Relaxed structures: P-4m2 InGaAs2(100) [zincblende (110)] on Pmn21 AgCu2PS4(110)

5 cells of InGaAs2(100) on 2 of AgCu2PS4(110), with [001] along [001]; the film is strained by +3.7% and −4.9% in the plane and −0.4% along its normal. The learned potential PET-MAD placed the film on the substrate, for up to three pairs of terminations. DFT then relaxed up to 6 Å on each side of the interface, with the rest of the substrate held and the rest of the film rigid, and the same atoms of each slab alone.

The interface (16 Ag, 60 As, 32 Cu, 30 Ga, 30 In, 16 P and 64 S atoms), relaxed in r2SCAN+rVV10:
248
Lattice="6.148 0 0 0 19.6431 0 0 0 57.6" pbc="T T F"
S 2.648 6.418 7.117
S 2.648 16.239 7.117
S 5.189 9.098 7.641
S 5.189 18.919 7.641
Ag 0.354 7.017 7.68
Ag 0.354 16.838 7.68
Cu 3.116 8.344 8.135
Cu 3.116 18.166 8.135
S 2.347 3.348 8.315
S 2.347 13.17 8.315
P 3.1 5.214 8.721
P 3.1 15.036 8.721
S 5.186 5.13 8.776
S 5.186 14.951 8.776
Cu 0.279 3.312 9.074
Cu 0.279 13.134 9.074
S 1.942 0.061 9.161
S 1.942 9.883 9.161
P 6.033 9.668 9.415
P 6.033 19.49 9.415
S 5.209 1.685 9.876
S 5.209 11.506 9.876
Cu 2.92 1.926 9.998
Cu 2.92 11.748 9.998
S 2.335 5.95 10.531
Cu 0.048 6.166 10.545
S 2.335 15.771 10.531
Cu 0.048 15.988 10.545
S 5.602 8.347 10.97
Ag 3.074 8.387 10.987
Ag 3.074 18.209 10.987
S 5.602 18.168 10.97
Ag 0.032 2.696 12.007
Ag 0.032 12.517 12.007
S 2.51 2.636 12.081
S 2.51 12.458 12.081
Cu 3.105 4.79 12.367
S 5.362 5.067 12.409
Cu 3.105 14.611 12.367
S 5.362 14.888 12.409
Cu 0.031 9.174 13.006
Cu 0.031 18.995 13.006
S 2.288 9.268 13.27
S 2.288 19.09 13.27
P 3.05 1.341 13.606
P 3.05 11.162 13.606
S 5.108 1.209 13.766
S 5.108 11.03 13.766
S 2.034 5.891 14.043
S 2.034 15.713 14.043
P 6.124 5.759 14.203
P 6.124 15.581 14.203
S 5.362 7.653 14.539
S 5.362 17.475 14.539
Cu 3.105 7.747 14.803
Cu 3.105 17.569 14.803
S 2.288 2.033 15.4
Cu 0.031 2.31 15.442
S 2.288 11.855 15.4
Cu 0.031 12.132 15.442
S 5.585 4.487 15.748
S 5.585 14.309 15.748
Ag 3.087 4.423 15.826
Ag 3.087 14.244 15.826
Ag 0.013 8.529 16.803
Ag 0.013 18.351 16.803
S 2.511 8.465 16.881
S 2.511 18.286 16.881
Cu 3.105 0.82 17.186
S 5.362 1.097 17.228
Cu 3.105 10.642 17.186
S 5.362 10.919 17.228
Cu 0.031 5.205 17.826
Cu 0.031 15.026 17.826
S 2.288 5.298 18.09
S 2.288 15.12 18.09
P 3.05 7.192 18.426
P 3.05 17.014 18.426
S 5.108 7.061 18.586
S 5.108 16.882 18.586
S 2.034 1.922 18.863
S 2.034 11.743 18.863
P 6.124 1.79 19.023
P 6.124 11.611 19.023
S 5.362 3.684 19.359
S 5.362 13.505 19.359
Cu 3.105 3.778 19.622
Cu 3.105 13.599 19.622
S 2.288 7.885 20.22
S 2.288 17.707 20.22
Cu 0.026 8.147 20.28
Cu 0.028 17.955 20.278
Ag 3.103 0.439 20.624
S 5.59 0.503 20.563
S 5.581 10.337 20.589
Ag 3.074 10.287 20.698
S 2.501 4.556 21.602
Ag 6.136 4.583 21.633
S 2.521 14.411 21.61
Ag 6.135 14.384 21.667
Cu 3.093 6.736 22.048
S 5.352 7.012 22.109
Cu 3.082 16.582 22.074
S 5.338 16.837 22.117
Cu 0.007 1.201 22.658
Cu 6.048 11.064 22.705
S 2.28 1.264 22.865
S 2.182 11.255 22.892
P 2.966 3.201 23.107
P 2.973 13.169 23.21
S 5.042 3.046 23.356
S 5.039 12.941 23.512
S 1.999 17.793 23.668
S 2.074 7.686 23.838
Cu 3.261 9.571 23.823
P 6.137 7.706 23.91
P 6.08 17.661 23.88
S 5.328 19.495 24.337
S 5.414 9.584 24.384
Cu 0.111 4.474 24.474
Cu 0.078 14.468 24.573
Cu 3.045 19.558 24.737
S 2.206 3.851 24.86
S 2.228 14.02 24.872
S 5.541 6.351 25.414
Ag 3.143 16.424 25.433
S 5.604 16.426 25.489
Ag 3.077 6.131 25.789
As 2.194 0.244 27.072
As 2.327 12.004 27.412
As 2.351 8.17 27.457
In 0.558 17.945 27.679
In 0.792 2.278 27.828
As 2.205 4.393 27.785
As 2.202 16.004 27.757
In 0.572 6.367 27.934
In 0.73 10.099 27.953
In 0.749 13.923 28.004
Ga 3.4 0.277 29.355
As 4.907 2.228 29.492
As 4.908 10.085 29.624
Ga 3.414 12.026 29.61
As 4.901 13.99 29.638
As 4.917 18.011 29.561
As 4.882 6.218 29.725
Ga 3.411 8.145 29.653
Ga 3.533 16.016 29.738
Ga 3.493 4.223 29.785
As 2.162 0.296 31.578
In 0.361 2.182 31.632
In 0.44 6.179 31.717
As 2.101 8.165 31.729
In 0.393 10.119 31.693
As 2.121 12.063 31.711
In 0.418 14.025 31.696
As 2.1 16.018 31.736
In 0.408 18.017 31.654
As 2.078 4.162 31.774
Ga 3.492 0.285 33.747
As 4.943 2.25 33.747
Ga 3.492 4.213 33.747
As 4.943 6.179 33.747
Ga 3.492 8.142 33.747
As 4.943 10.108 33.747
Ga 3.492 12.07 33.747
As 4.943 14.036 33.747
Ga 3.492 15.999 33.747
As 4.943 17.965 33.747
As 2.111 0.268 35.804
In 0.412 2.231 35.804
As 2.111 4.196 35.804
In 0.412 6.16 35.804
As 2.111 8.125 35.804
In 0.412 10.089 35.804
As 2.111 12.053 35.804
In 0.412 14.017 35.804
As 2.111 15.982 35.804
In 0.412 17.946 35.804
Ga 3.492 0.285 37.861
As 4.943 2.25 37.86
Ga 3.492 4.213 37.861
As 4.943 6.179 37.86
Ga 3.492 8.142 37.861
As 4.943 10.108 37.86
Ga 3.492 12.07 37.861
As 4.943 14.036 37.86
Ga 3.492 15.999 37.861
As 4.943 17.965 37.86
As 2.111 0.268 39.918
In 0.412 2.231 39.918
As 2.111 4.196 39.918
In 0.412 6.16 39.918
As 2.111 8.125 39.918
In 0.412 10.089 39.918
As 2.111 12.053 39.918
In 0.412 14.017 39.918
As 2.111 15.982 39.918
In 0.412 17.946 39.918
Ga 3.492 0.285 41.975
As 4.943 2.25 41.974
Ga 3.492 4.213 41.975
As 4.943 6.179 41.974
Ga 3.492 8.142 41.975
As 4.943 10.108 41.974
Ga 3.492 12.07 41.975
As 4.943 14.036 41.974
Ga 3.492 15.999 41.975
As 4.943 17.965 41.974
As 2.111 0.268 44.032
In 0.412 2.231 44.031
As 2.111 4.196 44.032
In 0.412 6.16 44.031
As 2.111 8.125 44.032
In 0.412 10.089 44.031
As 2.111 12.053 44.032
In 0.412 14.017 44.031
As 2.111 15.982 44.032
In 0.412 17.946 44.031
Ga 3.516 0.269 46.053
As 4.978 2.234 46.125
Ga 3.516 4.197 46.053
As 4.978 6.162 46.125
Ga 3.516 8.126 46.053
As 4.978 10.091 46.125
Ga 3.516 12.055 46.053
As 4.978 14.02 46.125
Ga 3.516 15.983 46.053
As 4.978 17.948 46.125
As 2.092 0.266 48.081
As 2.092 4.195 48.081
As 2.092 8.123 48.081
As 2.092 12.052 48.081
As 2.092 15.98 48.081
In 0.38 2.231 48.295
In 0.38 6.159 48.295
In 0.38 10.088 48.295
In 0.38 14.016 48.295
In 0.38 17.945 48.295
Ga 3.891 0.262 49.708
Ga 3.891 4.191 49.708
Ga 3.891 8.119 49.708
Ga 3.891 12.048 49.708
Ga 3.891 15.976 49.708
As 5.045 2.226 50.502
As 5.045 6.154 50.502
As 5.045 10.083 50.502
As 5.045 14.012 50.502
As 5.045 17.94 50.502

The strained slab of P-4m2 InGaAs2(100) [zincblende (110)] alone (60 As, 30 Ga and 30 In atoms), relaxed in r2SCAN+rVV10:
120
Lattice="6.148 0 0 0 19.6431 0 0 0 38.4" pbc="T T F"
As 2.342 0.272 7.653
As 2.342 4.202 7.653
As 2.342 8.13 7.652
As 2.342 12.058 7.652
As 2.342 15.987 7.653
In 0.854 2.237 8.317
In 0.854 6.166 8.316
In 0.854 10.094 8.316
In 0.854 14.022 8.316
In 0.853 17.951 8.316
Ga 3.486 0.274 9.831
Ga 3.486 4.203 9.831
Ga 3.486 8.132 9.831
Ga 3.486 12.06 9.831
Ga 3.486 15.988 9.831
As 4.95 2.238 9.884
As 4.95 6.167 9.884
As 4.95 10.096 9.884
As 4.95 14.023 9.884
As 4.949 17.952 9.884
As 2.152 0.273 11.943
As 2.152 4.202 11.943
As 2.152 8.131 11.943
As 2.152 12.059 11.943
As 2.152 15.988 11.943
In 0.437 2.238 11.964
In 0.436 6.167 11.964
In 0.436 10.095 11.964
In 0.436 14.023 11.964
In 0.436 17.952 11.964
Ga 3.507 0.275 14.006
As 4.958 2.24 14.006
Ga 3.507 4.203 14.006
As 4.958 6.169 14.006
Ga 3.507 8.132 14.006
As 4.958 10.098 14.006
Ga 3.507 12.061 14.006
As 4.958 14.026 14.006
Ga 3.507 15.989 14.006
As 4.958 17.955 14.006
As 2.126 0.258 16.063
In 0.427 2.221 16.063
As 2.126 4.186 16.063
In 0.427 6.15 16.063
As 2.126 8.115 16.063
In 0.427 10.079 16.063
As 2.126 12.043 16.063
In 0.427 14.007 16.063
As 2.126 15.972 16.063
In 0.427 17.936 16.063
Ga 3.507 0.275 18.12
As 4.958 2.24 18.119
Ga 3.507 4.203 18.12
As 4.958 6.169 18.119
Ga 3.507 8.132 18.12
As 4.958 10.098 18.119
Ga 3.507 12.061 18.12
As 4.958 14.026 18.119
Ga 3.507 15.989 18.12
As 4.958 17.955 18.119
As 2.126 0.258 20.177
In 0.427 2.221 20.177
As 2.126 4.186 20.177
In 0.427 6.15 20.177
As 2.126 8.115 20.177
In 0.427 10.079 20.177
As 2.126 12.043 20.177
In 0.427 14.007 20.177
As 2.126 15.972 20.177
In 0.427 17.936 20.177
Ga 3.507 0.275 22.234
As 4.958 2.24 22.233
Ga 3.507 4.203 22.234
As 4.958 6.169 22.233
Ga 3.507 8.132 22.234
As 4.958 10.098 22.233
Ga 3.507 12.061 22.234
As 4.958 14.026 22.233
Ga 3.507 15.989 22.234
As 4.958 17.955 22.233
As 2.126 0.258 24.291
In 0.427 2.221 24.29
As 2.126 4.186 24.291
In 0.427 6.15 24.29
As 2.126 8.115 24.291
In 0.427 10.079 24.29
As 2.126 12.043 24.291
In 0.427 14.007 24.29
As 2.126 15.972 24.291
In 0.427 17.936 24.29
Ga 3.531 0.259 26.312
Ga 3.531 4.188 26.312
Ga 3.531 8.116 26.312
Ga 3.531 12.045 26.312
Ga 3.531 15.973 26.312
As 4.992 2.224 26.384
As 4.992 6.152 26.384
As 4.992 10.081 26.384
As 4.992 14.01 26.384
As 4.992 17.938 26.384
As 2.107 0.256 28.34
As 2.107 4.185 28.34
As 2.107 8.113 28.34
As 2.107 12.042 28.34
As 2.107 15.971 28.34
In 0.395 2.221 28.554
In 0.395 6.149 28.554
In 0.395 10.078 28.554
In 0.395 14.006 28.554
In 0.395 17.935 28.554
Ga 3.906 0.252 29.967
Ga 3.906 4.181 29.967
Ga 3.906 8.109 29.967
Ga 3.906 12.038 29.967
Ga 3.906 15.967 29.967
As 5.059 2.216 30.762
As 5.059 6.144 30.762
As 5.059 10.073 30.762
As 5.059 14.002 30.762
As 5.059 17.93 30.762

The interface (16 Ag, 60 As, 32 Cu, 30 Ga, 30 In, 16 P and 64 S atoms), relaxed in r2SCAN+rVV10:
248
Lattice="6.148 0 0 0 19.6431 0 0 0 57.6" pbc="T T F"
S 2.648 6.418 6.917
S 2.648 16.239 6.917
S 5.189 9.098 7.441
S 5.189 18.919 7.441
Ag 0.354 7.017 7.48
Ag 0.354 16.838 7.48
Cu 3.116 8.344 7.935
Cu 3.116 18.166 7.935
S 2.347 3.348 8.115
S 2.347 13.17 8.115
P 3.1 5.214 8.521
P 3.1 15.036 8.521
S 5.186 5.13 8.576
S 5.186 14.951 8.576
Cu 0.279 3.312 8.874
Cu 0.279 13.134 8.874
S 1.942 0.061 8.961
S 1.942 9.883 8.961
P 6.033 9.668 9.215
P 6.033 19.49 9.215
S 5.209 1.685 9.675
S 5.209 11.506 9.675
Cu 2.92 1.926 9.798
Cu 2.92 11.748 9.798
S 2.335 5.95 10.331
Cu 0.048 6.166 10.345
S 2.335 15.771 10.331
Cu 0.048 15.988 10.345
S 5.602 8.347 10.77
Ag 3.074 8.387 10.787
Ag 3.074 18.209 10.787
S 5.602 18.168 10.77
Ag 0.032 2.696 11.807
Ag 0.032 12.517 11.807
S 2.51 2.636 11.881
S 2.51 12.458 11.881
Cu 3.105 4.79 12.167
S 5.362 5.067 12.208
Cu 3.105 14.611 12.167
S 5.362 14.888 12.208
Cu 0.031 9.174 12.806
Cu 0.031 18.995 12.806
S 2.288 9.268 13.07
S 2.288 19.09 13.07
P 3.05 1.341 13.406
P 3.05 11.162 13.406
S 5.108 1.209 13.566
S 5.108 11.03 13.566
S 2.034 5.891 13.843
S 2.034 15.713 13.843
P 6.124 5.759 14.003
P 6.124 15.581 14.003
S 5.362 7.653 14.339
S 5.362 17.475 14.339
Cu 3.105 7.747 14.602
Cu 3.105 17.569 14.602
S 2.288 2.033 15.2
Cu 0.031 2.31 15.242
S 2.288 11.855 15.2
Cu 0.031 12.132 15.242
S 5.585 4.487 15.548
S 5.585 14.309 15.548
Ag 3.087 4.423 15.626
Ag 3.087 14.244 15.626
Ag 0.013 8.529 16.602
Ag 0.013 18.351 16.602
S 2.511 8.465 16.68
S 2.511 18.286 16.68
Cu 3.105 0.82 16.986
S 5.362 1.097 17.028
Cu 3.105 10.642 16.986
S 5.362 10.919 17.028
Cu 0.031 5.205 17.626
Cu 0.031 15.026 17.626
S 2.288 5.298 17.889
S 2.288 15.12 17.889
P 3.05 7.192 18.225
P 3.05 17.014 18.225
S 5.108 7.061 18.386
S 5.108 16.882 18.386
S 2.034 1.922 18.663
S 2.034 11.743 18.663
P 6.124 1.79 18.823
P 6.124 11.611 18.823
S 5.362 3.684 19.159
S 5.362 13.505 19.159
Cu 3.105 3.778 19.422
Cu 3.105 13.599 19.422
S 2.288 7.885 20.02
S 2.288 17.707 20.02
Cu 0.029 8.117 20.094
Cu 0.04 17.959 20.066
Ag 3.12 0.415 20.379
S 5.589 0.493 20.35
S 5.577 10.31 20.352
Ag 3.086 10.27 20.459
S 2.514 14.401 21.447
Ag 6.116 4.487 21.482
S 2.503 4.59 21.465
Ag 6.13 14.322 21.461
Cu 3.143 16.58 21.84
Cu 3.131 6.787 21.881
S 5.401 6.964 21.921
S 5.401 16.785 21.858
Cu 6.043 1.239 22.431
Cu 6.051 11.048 22.427
S 2.164 1.375 22.518
S 2.166 11.229 22.626
P 2.918 3.242 22.993
P 2.953 13.117 23.019
S 4.977 3.044 23.298
S 5.006 12.869 23.288
Cu 3.294 9.576 23.537
Cu 3.314 19.417 23.479
S 2.109 17.576 23.583
P 0.002 7.722 23.721
S 2.111 7.72 23.681
P 0.011 17.53 23.655
S 5.433 9.607 24.107
S 5.435 19.413 24.08
Cu 0.011 4.552 24.345
Cu 0.046 14.38 24.293
S 2.065 3.762 24.759
S 2.13 13.754 24.762
Ag 3.177 5.992 25.193
S 5.697 16.322 25.234
S 5.654 6.494 25.308
Ag 3.158 15.991 25.253
As 3.51 1.05 27.451
As 3.546 8.935 27.511
As 3.58 12.817 27.593
As 3.533 5.035 27.704
As 3.467 16.733 27.748
Ga 4.671 2.993 28.306
Ga 4.77 7.016 28.312
Ga 4.668 18.756 28.307
Ga 4.728 10.854 28.371
Ga 4.692 14.768 28.439
In 2.059 1.059 29.705
In 2.113 8.915 29.746
In 2.001 4.989 29.846
In 2.076 12.822 29.777
In 1.96 16.781 29.89
As 0.319 3.001 29.951
As 0.364 6.994 29.993
As 0.38 10.854 29.988
As 0.349 14.767 30.034
As 0.301 18.773 29.963
As 3.571 1.061 31.911
As 3.614 4.983 31.95
As 3.61 8.918 31.939
As 3.603 12.825 31.948
Ga 5.059 3.005 32.005
Ga 5.066 6.959 32.009
Ga 5.082 10.872 32.008
Ga 5.046 14.789 32.034
As 3.612 16.778 31.958
Ga 5.051 18.76 32.014
In 2.011 1.06 34.033
As 0.313 3.024 34.033
In 2.011 4.989 34.033
As 0.313 6.953 34.033
In 2.011 8.918 34.033
As 0.313 10.881 34.033
In 2.011 12.846 34.033
As 0.313 14.81 34.033
In 2.011 16.775 34.033
As 0.313 18.739 34.033
As 3.628 1.042 36.089
Ga 5.079 3.007 36.09
As 3.628 4.97 36.089
Ga 5.079 6.936 36.09
As 3.628 8.899 36.089
Ga 5.079 10.864 36.09
As 3.628 12.827 36.089
Ga 5.079 14.793 36.09
As 3.628 16.756 36.089
Ga 5.079 18.722 36.09
In 2.011 1.06 38.147
As 0.313 3.024 38.147
In 2.011 4.989 38.147
As 0.313 6.953 38.147
In 2.011 8.918 38.147
As 0.313 10.881 38.147
In 2.011 12.846 38.147
As 0.313 14.81 38.147
In 2.011 16.775 38.147
As 0.313 18.739 38.147
As 3.628 1.042 40.203
Ga 5.079 3.007 40.204
As 3.628 4.97 40.203
Ga 5.079 6.936 40.204
As 3.628 8.899 40.203
Ga 5.079 10.864 40.204
As 3.628 12.827 40.203
Ga 5.079 14.793 40.204
As 3.628 16.756 40.203
Ga 5.079 18.722 40.204
In 2.011 1.06 42.26
As 0.313 3.024 42.261
In 2.011 4.989 42.26
As 0.313 6.953 42.261
In 2.011 8.918 42.26
As 0.313 10.881 42.261
In 2.011 12.846 42.26
As 0.313 14.81 42.261
In 2.011 16.775 42.26
As 0.313 18.739 42.261
As 3.628 1.042 44.317
Ga 5.079 3.007 44.318
As 3.628 4.97 44.317
Ga 5.079 6.936 44.318
As 3.628 8.899 44.317
Ga 5.079 10.864 44.318
As 3.628 12.827 44.317
Ga 5.079 14.793 44.318
As 3.628 16.756 44.317
Ga 5.079 18.722 44.318
In 2.003 1.044 46.354
As 0.285 3.008 46.385
In 2.003 4.972 46.354
As 0.285 6.936 46.385
In 2.003 8.901 46.354
As 0.285 10.865 46.385
In 2.003 12.83 46.354
As 0.285 14.794 46.385
In 2.003 16.758 46.354
As 0.285 18.722 46.385
As 3.634 1.048 48.437
As 3.634 4.977 48.437
As 3.634 8.905 48.437
As 3.634 12.834 48.437
As 3.634 16.762 48.437
Ga 5.095 3.012 48.502
Ga 5.095 6.941 48.502
Ga 5.095 10.87 48.502
Ga 5.095 14.798 48.502
Ga 5.095 18.727 48.502
In 1.585 1.052 50.007
In 1.585 4.98 50.007
In 1.585 8.909 50.007
In 1.585 12.837 50.007
In 1.585 16.766 50.007
As 0.098 3.016 50.685
As 0.098 6.945 50.685
As 0.098 10.873 50.685
As 0.098 14.802 50.685
As 0.098 18.731 50.685

The strained slab of P-4m2 InGaAs2(100) [zincblende (110)] alone (60 As, 30 Ga and 30 In atoms), relaxed in r2SCAN+rVV10:
120
Lattice="6.148 0 0 0 19.6431 0 0 0 38.4" pbc="T T F"
As 3.526 1.047 7.645
As 3.527 4.976 7.647
As 3.527 8.906 7.647
As 3.526 12.836 7.646
As 3.525 16.763 7.645
Ga 4.673 3.011 8.452
Ga 4.672 6.941 8.453
Ga 4.671 10.871 8.453
Ga 4.671 14.8 8.452
Ga 4.672 18.726 8.452
In 2.045 1.05 9.851
In 2.045 4.979 9.852
In 2.044 8.908 9.852
In 2.044 12.837 9.852
In 2.044 16.765 9.851
As 0.341 3.014 10.062
As 0.341 6.944 10.063
As 0.34 10.873 10.062
As 0.34 14.801 10.062
As 0.34 18.729 10.062
As 3.6 1.05 12.012
As 3.6 4.979 12.012
As 3.6 8.908 12.012
As 3.599 12.837 12.012
As 3.599 16.765 12.011
Ga 5.062 3.014 12.091
Ga 5.061 6.943 12.091
Ga 5.061 10.873 12.092
Ga 5.061 14.801 12.091
Ga 5.061 18.729 12.091
In 2.011 1.056 14.108
As 0.313 3.019 14.109
In 2.011 4.984 14.108
As 0.313 6.948 14.109
In 2.011 8.913 14.108
As 0.313 10.877 14.109
In 2.011 12.841 14.108
As 0.313 14.805 14.109
In 2.011 16.77 14.108
As 0.313 18.734 14.109
As 3.629 1.037 16.165
Ga 5.079 3.002 16.166
As 3.629 4.965 16.165
Ga 5.079 6.931 16.166
As 3.629 8.894 16.165
Ga 5.079 10.86 16.166
As 3.629 12.822 16.165
Ga 5.079 14.788 16.166
As 3.629 16.751 16.165
Ga 5.079 18.717 16.166
In 2.011 1.056 18.222
As 0.313 3.019 18.222
In 2.011 4.984 18.222
As 0.313 6.948 18.222
In 2.011 8.913 18.222
As 0.313 10.877 18.222
In 2.011 12.841 18.222
As 0.313 14.805 18.222
In 2.011 16.77 18.222
As 0.313 18.734 18.222
As 3.629 1.037 20.279
Ga 5.079 3.002 20.279
As 3.629 4.965 20.279
Ga 5.079 6.931 20.279
As 3.629 8.894 20.279
Ga 5.079 10.86 20.279
As 3.629 12.822 20.279
Ga 5.079 14.788 20.279
As 3.629 16.751 20.279
Ga 5.079 18.717 20.279
In 2.011 1.056 22.336
As 0.313 3.019 22.336
In 2.011 4.984 22.336
As 0.313 6.948 22.336
In 2.011 8.913 22.336
As 0.313 10.877 22.336
In 2.011 12.841 22.336
As 0.313 14.805 22.336
In 2.011 16.77 22.336
As 0.313 18.734 22.336
As 3.629 1.037 24.393
Ga 5.079 3.002 24.393
As 3.629 4.965 24.393
Ga 5.079 6.931 24.393
As 3.629 8.894 24.393
Ga 5.079 10.86 24.393
As 3.629 12.822 24.393
Ga 5.079 14.788 24.393
As 3.629 16.751 24.393
Ga 5.079 18.717 24.393
In 2.003 1.039 26.43
In 2.003 4.968 26.43
In 2.003 8.896 26.43
In 2.003 12.825 26.43
In 2.003 16.753 26.43
As 0.286 3.003 26.461
As 0.286 6.931 26.461
As 0.286 10.86 26.461
As 0.286 14.789 26.461
As 0.286 18.717 26.461
As 3.634 1.043 28.513
As 3.634 4.972 28.513
As 3.634 8.9 28.513
As 3.634 12.829 28.513
As 3.634 16.758 28.513
Ga 5.095 3.007 28.577
Ga 5.095 6.936 28.577
Ga 5.095 10.865 28.577
Ga 5.095 14.793 28.577
Ga 5.095 18.722 28.577
In 1.585 1.047 30.082
In 1.585 4.975 30.082
In 1.585 8.904 30.082
In 1.585 12.833 30.082
In 1.585 16.761 30.082
As 0.098 3.011 30.76
As 0.098 6.94 30.76
As 0.098 10.869 30.76
As 0.098 14.797 30.76
As 0.098 18.726 30.76
